Relaxed structures from a DFT study of interstitial H near the interface of HfO2/SiO2 on Si0.5Ge0.5(001) strained to Si

They can include metastable forms and reference structures, such as a clean host or a free molecule. Learned potentials proposed many of the starting structures, and made any amorphous part.

A periodic cell (Ge80H9Hf66O260Si164, charge -1), relaxed in HSE06:
579
Lattice="10.8885 10.8885 0 -10.8885 10.8885 0 1.0953 -0.3708 38.3968" pbc="T T T"
O -8.026 13.611 0.041
O 2.854 13.605 0.029
O -2.56 8.099 0.08
Si -1.42 9.252 0.143
O -2.559 18.988 0.078
Si -1.419 20.14 0.142
Si 1.978 7.044 0.236
Si -6.85 9.42 0.23
Si 4.042 9.428 0.233
Si -6.851 14.732 0.181
Si 4.032 14.725 0.168
Si 1.972 17.925 0.243
Si 1.61 1.717 0.293
Si 1.601 12.6 0.278
Si -3.666 6.95 0.36
Si -3.404 12.68 0.44
Si 7.48 12.676 0.441
Si -1.77 14.49 0.449
Si -3.665 17.837 0.355
Si -1.771 3.597 0.452
Si 0.216 8.096 1.44
Si 0.215 18.985 1.443
Ge -5.278 8.216 1.533
Ge 5.612 8.216 1.531
Si -8.042 10.962 1.508
Si 2.842 10.965 1.506
Si 3.023 5.476 1.579
Si -2.409 10.914 1.572
Si 8.481 10.913 1.572
Si -5.233 13.628 1.558
Si 5.651 13.628 1.554
Si 3.025 16.357 1.577
Ge 0.078 2.788 1.682
Si -2.569 5.393 1.693
Ge 0.078 13.674 1.676
Si -2.569 16.283 1.692
Si -1.113 6.778 2.931
Ge -9.34 9.502 2.888
Ge 1.548 9.502 2.887
Ge -3.868 9.589 2.947
Ge 7.022 9.588 2.947
Si -6.624 12.256 2.912
Si 4.261 12.257 2.911
Si -1.113 17.667 2.933
Ge 1.554 4.188 2.983
Ge -6.569 6.829 3.02
Ge 4.319 6.833 3.022
Ge 1.555 15.071 2.981
Ge -1.133 1.307 3.107
Ge -3.957 4.081 3.07
Ge -1.133 12.195 3.105
Ge -3.953 14.969 3.074
Si -2.491 8.156 4.293
Si -5.294 10.906 4.345
Si 5.593 10.907 4.343
Si -7.962 13.621 4.304
Si 2.926 13.621 4.307
Si -2.49 19.044 4.294
Si -2.523 2.727 4.417
Si 0.175 5.484 4.409
Si -7.957 8.214 4.358
Si 2.93 8.216 4.36
Ge -10.62 10.831 4.447
Ge 0.267 10.83 4.448
Si -2.521 13.613 4.42
Si 0.176 16.37 4.408
Ge -5.251 5.483 4.492
Ge 5.637 5.482 4.493
Si -1.159 4.093 5.783
Ge 4.198 4.086 5.795
Ge 1.581 6.835 5.757
Ge -3.812 6.865 5.822
Ge 7.076 6.865 5.822
Si -6.605 9.546 5.768
Ge -1.203 9.497 5.785
Si 4.282 9.549 5.768
Ge 9.689 9.497 5.783
Ge -3.897 12.233 5.76
Ge 6.991 12.236 5.757
Ge -9.264 12.287 5.802
Ge 1.622 12.286 5.803
Si -1.157 14.98 5.785
Ge 4.199 14.977 5.795
Ge 1.583 17.722 5.755
Si 0.181 2.733 7.176
Si -2.479 5.442 7.196
Si 2.912 5.495 7.195
Si -5.26 8.198 7.184
Ge 0.198 8.159 7.209
Si 5.628 8.199 7.181
Si -7.918 10.902 7.19
Si -2.521 10.904 7.174
Si 2.968 10.902 7.192
Si 8.371 10.909 7.166
Ge -5.258 13.622 7.176
Si 0.181 13.62 7.18
Ge 5.634 13.627 7.177
Si -2.479 16.33 7.195
Si 2.913 16.386 7.196
Ge 0.203 19.05 7.206
Si -1.174 1.366 8.553
Ge -3.871 4.107 8.601
Ge 1.566 4.106 8.567
Si -6.597 6.817 8.57
Ge -1.177 6.804 8.643
Si 4.29 6.818 8.567
Ge -3.854 9.535 8.584
Ge 7.036 9.544 8.572
Ge -9.301 9.557 8.598
Ge 1.582 9.556 8.596
Ge -6.603 12.27 8.627
Si -1.179 12.254 8.556
Ge 4.283 12.278 8.622
Ge -3.878 14.997 8.596
Ge 1.566 14.998 8.567
Ge -1.173 17.696 8.636
Si 0.13 10.878 9.948
Si 11.027 10.885 9.948
Si 2.964 2.812 9.986
Si -5.273 5.46 9.98
Si 5.612 5.463 9.979
Si -7.915 8.176 9.97
Si -2.517 8.194 10.035
Si 2.97 8.175 9.966
Si 8.378 8.208 10.016
Ge -5.193 10.914 10.035
Ge 5.699 10.925 10.023
Si -2.527 13.589 9.965
Si 8.372 13.585 9.969
Si 2.963 13.705 9.986
Ge 0.21 5.438 10.054
Ge 0.213 16.334 10.052
Ge 1.58 1.366 11.225
Ge 1.564 12.263 11.214
Ge -1.234 4.064 11.409
Si 4.315 4.128 11.43
Ge -3.898 6.8 11.388
Ge 6.987 6.827 11.36
Ge 1.617 6.857 11.415
Ge -6.561 9.511 11.412
Si -1.185 9.55 11.427
Ge 4.319 9.531 11.39
Si 9.71 9.556 11.416
Ge -1.253 14.973 11.396
Si 4.322 15.018 11.431
Ge 1.617 17.75 11.42
Ge -3.832 12.284 11.494
Ge 7.058 12.284 11.493
Si -7.939 10.974 12.645
Si 2.938 10.986 12.628
Ge 0.209 2.641 12.696
Ge 0.177 13.535 12.673
Si -2.575 5.45 12.815
Si 3.005 5.524 12.815
Si 0.188 8.195 12.781
Si -2.578 16.387 12.794
Si 3.012 16.415 12.813
Si 0.191 19.1 12.781
Ge -5.193 8.164 12.916
Ge 5.697 8.196 12.884
Si -2.526 10.839 12.904
Si 8.371 10.841 12.896
Si -5.249 13.653 12.86
Si 5.644 13.652 12.864
Ge 1.601 4.078 14.015
Ge -9.246 9.606 14.041
Ge 1.627 9.621 14.019
Ge 1.573 14.975 13.97
Si -1.165 6.808 14.122
Si -6.611 12.208 14.138
Si 4.257 12.224 14.124
Si -1.18 17.742 14.126
Ge -1.119 12.19 14.229
Ge 9.795 12.164 14.226
Ge 6.982 14.999 14.326
Ge -3.927 15.057 14.281
Ge 4.23 6.923 14.353
Ge 4.233 17.769 14.399
Ge -3.818 9.515 14.466
Ge 7.059 9.535 14.452
Si 0.028 5.212 15.322
Si 2.651 13.421 15.341
Si 0.039 16.146 15.288
Si 2.686 2.511 15.376
Si -2.166 13.92 15.414
Si 0.583 0.198 15.521
Si -2.151 2.946 15.472
Si -7.594 8.804 15.539
Si 3.297 8.838 15.504
Si -5.794 10.449 15.493
Si 5.089 10.477 15.476
Si 0.568 11.1 15.498
Si 5.859 5.825 15.648
Si -5.011 5.77 15.682
Si -2.574 7.81 15.737
Si 8.293 7.854 15.754
O 1.591 1.419 15.885
O -1.054 4.097 15.9
O 1.583 12.313 15.887
O -1.052 15.04 15.865
O -3.786 6.776 16.046
O 7.1 6.793 16.076
H 0.771 5.868 16.417
H 0.79 16.782 16.389
O 3.149 3.242 16.746
O 3.1 14.235 16.67
O 8.253 13.02 16.798
O -2.717 13.194 16.759
O 0.354 10.291 16.905
H -5.547 10.937 16.879
H 5.334 10.952 16.867
O -8.347 8.722 17.016
O 2.567 8.76 16.994
O 0.392 21.214 16.953
O 5.102 5.517 17.052
O 5.21 16.338 17.122
O -1.844 8.01 17.193
O -1.884 19.003 17.213
Si 1.337 9.398 17.86
Si 1.367 20.316 17.913
O 6.501 14.339 18.076
H -2.375 10.441 18.203
Si -2.979 13.768 18.248
Si 2.64 14.283 18.224
O -4.354 14.602 18.163
Si 2.648 3.348 18.287
O -0.737 5.866 18.299
Si 7.908 13.562 18.289
O -0.736 16.882 18.296
O 1.121 3.932 18.362
Si 5.32 4.74 18.444
O 1.144 14.935 18.367
Si -0.986 7.449 18.465
O 0.435 8.217 18.483
Si 5.399 15.461 18.462
Si -1.034 18.457 18.5
O 0.389 19.213 18.569
O -1.624 3.457 18.738
O -1.591 14.476 18.699
O 2.673 12.781 18.791
O 3.858 4.232 18.935
O 3.89 15.05 18.923
Si -0.304 15.456 18.939
Si -0.329 4.435 18.959
O -8.145 12.797 18.982
O -8.809 10.282 19.08
O 1.948 10.286 19.059
O -3.354 12.561 19.224
O 7.517 12.383 19.294
Si -2.881 11.037 19.442
O 5.91 5.65 19.638
O -4.807 5.328 19.695
Si 2.08 11.71 19.826
O -1.759 7.713 19.876
O -1.864 18.678 19.901
O -4.157 10.184 19.967
Si -8.746 11.659 19.951
O 0.61 12.281 20.219
O 0.609 1.226 20.255
O 6.676 10.085 20.284
O -0.138 4.631 20.532
O -1.671 11.142 20.518
O -0.151 15.638 20.523
Si 7.575 11.419 20.579
O 9.166 11.098 20.762
Si -4.516 16.135 21.14
Si -4.452 4.877 21.217
O 2.973 11.574 21.154
O -7.922 11.517 21.317
Si -0.532 11.948 21.294
Si -0.463 0.968 21.409
O -3.006 4.192 21.408
O -3.09 15.423 21.351
Si -1.754 7.852 21.491
Si -1.662 18.895 21.505
Hf 6.007 8.841 21.642
O 6.417 6.721 21.826
Hf -4.613 9.636 21.768
O 5.259 14.76 21.776
O -5.627 15.132 21.788
O -0.387 19.704 21.862
O 3.2 5.809 21.98
O -4.546 6.217 22.046
O 7.125 12.059 21.98
O 3.525 16.739 21.994
O -3.213 8.276 22.111
O 4.143 8.263 22.081
O -0.729 8.888 22.059
O -0.962 13.303 22.149
Hf -1.205 15.381 22.107
Hf -1.15 4.384 22.162
O -0.804 2.342 22.261
O -1.604 6.449 22.328
O 7.913 8.625 22.34
O -1.613 17.466 22.337
O 1.934 18.795 22.306
O 1.542 7.81 22.375
O -6.319 8.392 22.415
O 2.796 14.142 22.525
Si 3.949 15.271 22.549
O 2.908 3.18 22.593
Si 3.876 4.455 22.564
Si 2.994 7.271 22.627
O -3.416 10.896 22.629
O 0.075 11.168 22.577
O 11.032 11.082 22.693
Si 3.353 18.202 22.656
O 5.401 10.294 22.913
O -5.859 10.745 23.084
Hf 3.111 11.973 23.075
Hf -7.595 11.986 23.258
Hf 0.633 9.26 23.412
O 0.348 15.709 23.446
Hf 0.842 20.083 23.382
O 0.411 4.787 23.501
Hf -3.389 6.562 23.618
O 2.565 10.025 23.56
Hf 7.593 6.738 23.655
O -8.263 10.021 23.798
Hf 6.589 11.757 23.865
O 4.868 12.821 23.916
O 1.51 12.727 23.963
O 1.599 1.827 24.096
Hf -4.333 11.773 24.126
O -4.432 16.021 24.111
O 3.801 4.763 24.194
Hf -0.521 12.463 24.196
O -5.894 13.098 24.159
O 3.86 15.491 24.205
Hf -0.407 1.515 24.297
O -2.021 4.809 24.274
O -4.408 4.913 24.297
O 3.314 7.337 24.313
O 5.868 7.707 24.335
O -2.563 13.03 24.315
O -2.057 15.83 24.262
O 8.43 12.843 24.373
O 3.441 18.119 24.359
Hf 1.868 3.832 24.544
Hf -6.39 9.207 24.487
Hf 4.393 9.282 24.462
Hf 1.829 14.737 24.456
O -4.931 7.564 24.552
O 0.559 7.841 24.93
O 0.637 18.684 24.877
Hf -0.495 6.016 25.049
O -0.298 10.674 25.028
Hf -0.461 16.936 25.047
O -2.142 7.401 25.105
O 10.66 10.608 25.106
O -2.123 18.385 25.116
O 6.2 10.191 25.238
Hf 5.037 6.023 25.296
O -4.665 10.127 25.288
Hf -3.414 14.61 25.302
O 3.679 11.217 25.404
Hf 7.545 14.462 25.412
Hf 5.067 16.79 25.384
O -7.126 11.385 25.53
O 0.084 13.956 25.538
O 0.122 3.074 25.629
O 1.361 5.522 25.804
O 1.377 16.372 25.759
O 6.565 12.578 25.867
Hf 4.526 13.101 26.025
O -4.251 12.544 26.101
O 2.681 13.885 26.168
O -5.277 15.026 26.216
O 2.731 3.051 26.279
Hf 2.115 7.364 26.279
O -7.195 8.788 26.344
Hf -6.282 13.181 26.345
Hf 2.166 18.211 26.313
O 3.692 8.799 26.364
O 5.57 14.87 26.398
O 6.715 6.304 26.638
O -4.186 6.231 26.745
O 3.733 6.087 26.82
O -1.117 5.976 26.945
O -2.286 9.748 26.865
O 8.595 9.785 26.878
O -1.084 16.907 26.928
O 3.734 16.935 26.859
Hf -2.598 7.555 27.082
Hf 8.304 7.597 27.116
Hf 10.528 10.434 27.122
Hf -0.393 10.466 27.082
Hf 6.806 10.643 27.106
O 1.46 0.778 27.244
O 1.235 9.143 27.172
Hf -7.859 10.473 27.233
Hf 2.997 10.494 27.248
Hf -4.081 10.626 27.188
O 1.44 11.684 27.18
O -2.896 14.663 27.221
O 1.261 19.99 27.189
O -2.89 3.737 27.314
O 9.935 12.348 27.404
O -0.967 12.378 27.369
Hf 0.914 13.621 27.439
Hf 0.941 2.715 27.495
O 4.672 11.811 27.68
O -6.108 11.579 27.801
O -4.385 8.78 27.948
O 6.499 8.799 27.891
Hf -4.4 15.757 28.163
Hf 6.503 15.78 28.293
O 1.885 6.937 28.376
O -0.948 7.909 28.37
O 1.902 17.773 28.376
O -0.934 18.827 28.371
O 7.256 12.02 28.533
O -5.874 14.194 28.459
O -0.502 14.813 28.528
O -0.482 3.903 28.568
O 2.247 14.66 28.618
O 2.277 3.795 28.67
O -3.535 11.914 28.656
Hf -2.029 13.405 28.705
Hf 8.888 13.373 28.744
Hf 3.264 5.552 28.783
Hf 3.35 16.361 28.825
O -2.869 6.134 28.936
O 4.881 14.564 28.918
O -2.882 17.04 28.851
Hf -0.947 5.85 29.082
O 5.179 6.293 29.15
Hf -0.945 16.755 29.07
O -5.696 6.374 29.213
O -8.105 9.674 29.196
O 2.719 9.709 29.195
O -0.298 10.347 29.18
O 10.635 10.32 29.227
Hf 0.769 8.533 29.294
Hf 0.839 19.394 29.297
Hf 5.593 12.766 29.547
Hf -5.245 12.616 29.596
O 0.941 1.868 29.73
Hf 5.766 8.267 29.703
O 0.933 12.753 29.691
O -3.618 14.35 29.741
Hf -5.121 8.292 29.76
O 7.296 14.316 29.782
O 5.383 10.404 29.938
O -5.474 10.439 30.104
O -7.155 12.357 30.261
O 3.739 12.354 30.253
O 0.168 17.833 30.448
Hf 2.388 2.958 30.542
O 0.177 6.933 30.451
Hf 2.373 13.849 30.505
O 9.283 12.739 30.636
O -1.604 12.798 30.605
O 2.961 5.096 30.7
O -3.51 8.173 30.746
O 7.364 8.183 30.712
O 2.842 16.001 30.703
Hf 3.6 10.323 30.828
Hf -7.324 10.316 30.872
Hf -0.003 11.386 30.899
Hf 10.911 11.364 30.929
O -1.349 4.625 31.113
O -1.343 15.535 31.087
O -6.511 8.429 31.244
O 4.398 8.421 31.196
O 0.867 9.359 31.207
O 0.97 20.232 31.22
O 5.873 13.332 31.603
O -5.041 13.394 31.594
Hf -2.959 14.132 31.718
Hf 7.938 14.104 31.753
O 1.942 11.711 31.935
O 1.964 0.824 31.971
O 1.087 3.698 31.981
O 1.077 14.546 31.985
Si -0.292 4.48 32.308
Si -3.169 8.391 32.302
Si 7.722 8.399 32.268
Si -0.29 15.358 32.286
O 3.511 3.375 32.418
O -3.805 4.9 32.443
O 3.536 14.277 32.366
O -3.792 15.816 32.429
Hf 0.273 7.852 32.463
O -1.705 18.735 32.525
Hf 0.291 18.734 32.459
O 2.403 7.208 32.589
O -1.712 7.831 32.565
O 7.477 9.945 32.643
O 9.901 10.95 32.624
O -1.01 10.992 32.601
O 2.402 18.083 32.621
O -3.415 9.938 32.67
Hf 2.524 5.184 32.774
Si 4.833 13.472 32.85
Hf 2.518 16.056 32.783
Si -6.052 13.486 32.869
O 0.365 16.676 32.934
O 0.361 5.8 32.953
O 3.244 9.828 33.007
O -3.078 12.591 32.955
O 7.845 12.579 33.001
O -4.374 7.576 33.125
O 6.52 7.59 33.101
O -7.638 9.829 33.063
O 4.242 12.011 33.248
O 4.752 5.946 33.28
Hf -6.816 7.932 33.303
Hf 4.074 7.94 33.275
Si -2.474 11.136 33.252
Si 8.433 11.112 33.266
Si 2.748 11.343 33.312
O -6.618 12.014 33.27
O 4.746 16.821 33.294
O -1.068 3.552 33.424
Si -4.497 5.921 33.446
Si 6.398 5.939 33.435
Si -8.115 11.35 33.351
O -1.088 14.447 33.404
O -5.449 14.21 34.202
O 5.43 14.189 34.189
O 0.316 8.698 34.267
O 0.316 19.574 34.265
O 1.932 11.635 34.641
O 1.945 0.76 34.667
O 2.463 5.202 34.739
O 2.444 16.073 34.752
O -3.682 5.823 34.858
O 8.277 10.922 34.89
O -2.612 10.958 34.878
O -3.684 16.729 34.851
Si -0.872 3.405 35.078
O 3.441 7.617 35.139
Si -0.879 14.302 35.057
O 3.436 18.485 35.165
O 0.648 2.858 35.446
O 0.637 13.735 35.424
O -1.232 4.882 35.611
O -1.601 7.436 35.596
O -2.079 13.388 35.598
O 8.826 13.361 35.606
O -1.227 15.783 35.59
O -1.607 18.334 35.593
O 3.503 2.527 35.694
Si -0.108 8.118 35.697
O 3.497 13.393 35.678
Si -5.762 13.677 35.722
Si 5.121 13.657 35.709
Si -0.11 19.005 35.698
Si 1.982 1.929 35.793
Si -2.375 6.031 35.806
Si 2.472 6.452 35.756
O 6.217 12.441 35.838
Si 1.971 12.802 35.772
Si -2.374 16.926 35.798
Si 2.458 17.322 35.768
Si -3.065 12.128 35.887
Si 7.826 12.107 35.886
O -4.675 12.455 35.851
O 0.968 6.973 36.065
O 0.956 17.852 36.073
O -0.054 9.194 36.949
O -0.052 20.083 36.948
O -5.426 14.667 36.978
O 5.456 14.651 36.964
O 1.907 1.216 37.246
O 2.901 5.886 37.222
O 1.897 12.096 37.23
O 2.883 16.758 37.237
O -2.979 5.947 37.311
O -2.972 16.832 37.306
H -5.162 9.6 37.381
H 5.733 9.61 37.385
O -2.742 11.668 37.392
O 8.136 11.656 37.397
H -0.207 3.659 37.521
H -0.208 14.549 37.515
O -6.873 7.928 38.224
O 4.018 7.939 38.222
